Crystal record: Sr2AlIn3 (Cm)

This crystal was derived from Sr2MgIn3 (Cm; itself a constructed crystal) by replacing Mg by Al.

Method
The geometry is from r2SCAN (our DFT code, 500 eV cutoff) under symmetry constraints. Values from PBEsol (our DFT code) follow a separate relaxation.

Computing times, on virtual CPUs of a shared AMD EPYC server
Method | k-points | One run
r2SCAN (our DFT code) | 8×8×6 | 2 min on 1 CPU
PBEsol (our DFT code) | 8×8×6 | 76 s on 1 CPU
TPSS (VASP) | 8×8×6 | not given
OFR2 (VASP) | 8×8×6 | not given
HSE06 (our DFT code) | 7×7×5 | 87 s on 4 CPUs
One run is the wall time to compute the 6-atom cell from scratch, at fixed geometry with those k-points, plus any analysis of its bands, orbitals and charges, which differs between methods.

The plasma energy is the unscreened one, from the bands' slopes on the Fermi surface, which was sampled on a fine grid of its own, and not on the k-mesh. It is not the plasmon's energy, which is shifted by transitions between bands. Among metals that have been measured, Drude fits to optical data mostly come within 10% of such values for simple and noble metals. They are up to about 40% lower for transition metals and their compounds, and lower still for strongly correlated ones. The mean over directions is a root mean square. The resistivity is only the part that phonons cause in a perfect, ordered crystal, by the Boltzmann equation with harmonic phonons and no thermal expansion. In tests, half of 74 compounds measured 1.1 to 2 times r2SCAN's value, or 1.2 to 2.1 times PBEsol's, in part from their defects. A quarter measured more, carbides often several times as much, and a few about a third less than was computed. The mean over directions is the inverse of the mean conductivity, and is near a polycrystal's value.

Structure
{"space_group": "Cm (No. 8)", "abc_angstrom": [11.674, 5.012, 8.125], "angles": [90, 133.79, 90], "sites": [["Al", "2a", 0.6179, 0, 0.7978], ["Sr", "2a", 0.9992, 0, 0.997], ["Sr", "2a", 0.9101, 0, 0.4063], ["In", "2a", 0.616, 0, 0.4321], ["In", "2a", 0.3037, 0, 0.6033], ["In", "2a", 0.2861, 0, 0.9714]]}

Properties
Property | r2SCAN | PBEsol
Formation energy (eV/atom) | −0.521 | −0.438
Volume per atom (Å³) | 28.60 | 27.64
Resistivity from phonons at 300 K (mean over directions), in μΩ cm | 40.5 | 37.3
Drude plasma energy (mean over directions), in eV | 2.72 | 2.98

It has no band gap in r2SCAN. It has none in HSE06 either.

Stability
At 0 K, r2SCAN finds no imaginary vibration in a supercell of 48 atoms.